Relaxed structures: KGeF3

Films of KGeF3 were cut with (010) or (100) faces. Each has the bulk's composition, and bare surfaces. Indices refer to the conventional cell of the ordered crystal (P21/m). The in-plane lattice was held at the bulk's, and all atoms relaxed.

KGeF3 (P21/m), relaxed in r2SCAN:
{"group": "P2_1/m", "cell": {"a": 4.608, "b": 5.559, "c": 7.239, "beta": 96.94}, "sites": [["F", "2e", 0.2396, 0.75, 0.2055], ["F", "4f", 0.287, 0.0146, 0.6785], ["Ge", "2e", 0.3831, 0.25, 0.854], ["K", "2e", 0.2074, 0.25, 0.3443]]}

The (010) surface of KGeF3 (P21/m), 11.2 Å film, relaxed in HSE06:
20
Lattice="7.5005 0.3178 0 -0.7621 4.6204 0 0 0 24.0074" pbc="T T F"
F 3.875 2.563 6.741
Ge 5.517 2.106 7.403
K 2.123 1.067 8.04
F 5.8 3.694 8.269
F 4.651 1.428 8.913
F 1.641 3.405 9.281
K 4.268 3.858 10.5
F 1.236 1.244 10.626
Ge 0.574 2.964 10.747
F 1.921 3.42 11.92
F 4.818 1.518 12.088
Ge 6.164 1.974 13.26
F 5.502 3.694 13.381
K 2.47 1.08 13.507
F 5.098 1.533 14.726
F 2.088 3.51 15.095
F 0.939 1.244 15.738
K 4.616 3.871 15.967
Ge 1.221 2.832 16.604
F 2.863 2.375 17.267

The (010) surface of KGeF3 (P21/m), 11.2 Å film, relaxed in PBEsol:
20
Lattice="7.2351 0.0005 0 -0.9291 4.4956 0 0 0 24.0074" pbc="T T F"
F 3.571 2.535 6.847
Ge 5.265 2.035 7.363
K 1.934 0.779 8.086
F 5.7 3.638 8.205
F 4.515 1.349 8.941
F 1.539 3.077 9.319
K 4.052 3.65 10.477
F 1.056 0.907 10.698
Ge 0.413 2.663 10.769
F 4.56 1.358 12.044
F 1.746 3.138 11.964
Ge 5.893 1.833 13.239
F 5.25 3.59 13.31
K 2.254 0.847 13.531
F 4.766 1.419 14.689
F 1.791 3.147 15.066
F 0.606 0.858 15.802
K 4.372 3.717 15.921
Ge 1.041 2.461 16.644
F 2.735 1.961 17.161

The (010) surface of KGeF3 (P21/m), 11.2 Å film, relaxed in r2SCAN:
20
Lattice="7.2349 0.2996 0 -0.7432 4.5481 0 0 0 24.0074" pbc="T T F"
F 3.619 2.895 6.964
Ge 5.301 2.302 7.383
K 2.065 0.963 8.086
F 5.774 3.821 8.292
F 4.577 1.551 8.926
F 1.647 3.282 9.349
K 4.149 3.856 10.505
F 1.243 1.123 10.686
Ge 0.544 2.837 10.783
F 4.63 1.535 12.032
F 1.862 3.313 11.976
Ge 5.947 2.011 13.225
F 5.249 3.725 13.322
K 2.343 0.992 13.503
F 4.845 1.565 14.658
F 1.915 3.296 15.082
F 0.717 1.027 15.715
K 4.427 3.885 15.922
Ge 1.191 2.545 16.625
F 2.873 1.953 17.044

The (100) surface of KGeF3 (P21/m), 13.5 Å film, relaxed in HSE06:
30
Lattice="5.6466 0 0 0 7.5 0 0 0 24.7747" pbc="T T F"
F 1.412 5.745 6.485
K 4.235 4.78 6.636
F 2.958 2.495 7.135
F 5.512 2.495 7.135
Ge 4.235 1.203 7.347
Ge 1.412 6.63 8.094
F 0.1 5.49 8.728
F 2.724 5.49 8.728
F 4.235 1.397 9.164
K 1.412 3.062 9.284
K 4.235 6.11 10.944
F 1.412 7.198 11.039
F 2.935 3.64 11.494
F 5.535 3.64 11.494
Ge 4.235 2.461 12.056
Ge 1.412 0.429 12.719
F 0.112 6.75 13.281
F 2.711 6.75 13.281
F 4.235 3.192 13.735
K 1.412 4.28 13.831
K 4.235 7.328 15.49
F 1.412 1.493 15.611
F 2.923 4.9 16.046
F 5.547 4.9 16.046
Ge 4.235 3.76 16.681
Ge 1.412 1.687 17.428
F 0.135 0.395 17.64
F 2.688 0.395 17.64
K 1.412 5.61 18.139
F 4.235 4.646 18.29

The (100) surface of KGeF3 (P21/m), 13.5 Å film, relaxed in PBEsol:
30
Lattice="5.5878 0 0 0 7.2351 0 0 0 24.7747" pbc="T T F"
F 1.397 5.565 6.532
K 4.191 4.605 6.716
F 2.906 2.357 7.216
F 5.476 2.357 7.216
Ge 4.191 1.067 7.487
Ge 1.397 6.435 8.165
F 0.08 5.274 8.798
F 2.714 5.274 8.798
F 4.191 1.329 9.315
K 1.397 2.888 9.37
K 4.191 5.924 10.959
F 1.397 7.078 10.965
F 2.888 3.508 11.548
F 5.494 3.508 11.548
Ge 4.191 2.294 12.075
Ge 1.397 0.494 12.7
F 0.094 6.515 13.227
F 2.7 6.515 13.227
F 4.191 2.945 13.809
K 1.397 4.099 13.816
K 4.191 7.135 15.405
F 1.397 1.459 15.46
F 2.874 4.749 15.976
F 5.507 4.749 15.976
Ge 4.191 3.589 16.61
Ge 1.397 1.721 17.288
F 0.112 0.431 17.559
F 2.682 0.431 17.559
K 1.397 5.418 18.058
F 4.191 4.458 18.242

The (100) surface of KGeF3 (P21/m), 13.5 Å film, relaxed in r2SCAN:
30
Lattice="5.5587 0 0 0 7.2348 0 0 0 24.7747" pbc="T T F"
F 1.39 5.523 6.555
K 4.169 4.636 6.671
F 2.894 2.377 7.169
F 5.444 2.377 7.169
Ge 4.169 1.09 7.394
Ge 1.39 6.407 8.166
F 0.084 5.262 8.796
F 2.695 5.262 8.796
F 4.169 1.314 9.213
K 1.39 2.855 9.341
K 4.169 5.944 10.954
F 1.39 7.009 11.021
F 2.877 3.525 11.516
F 5.461 3.525 11.516
Ge 4.169 2.329 12.05
Ge 1.39 0.459 12.725
F 0.097 6.498 13.259
F 2.682 6.498 13.259
F 4.169 3.014 13.754
K 1.39 4.079 13.82
K 4.169 7.168 15.433
F 1.39 1.475 15.561
F 2.864 4.761 15.979
F 5.474 4.761 15.979
Ge 4.169 3.616 16.609
Ge 1.39 1.698 17.381
F 0.115 0.411 17.606
F 2.665 0.411 17.606
K 1.39 5.387 18.103
F 4.169 4.5 18.22
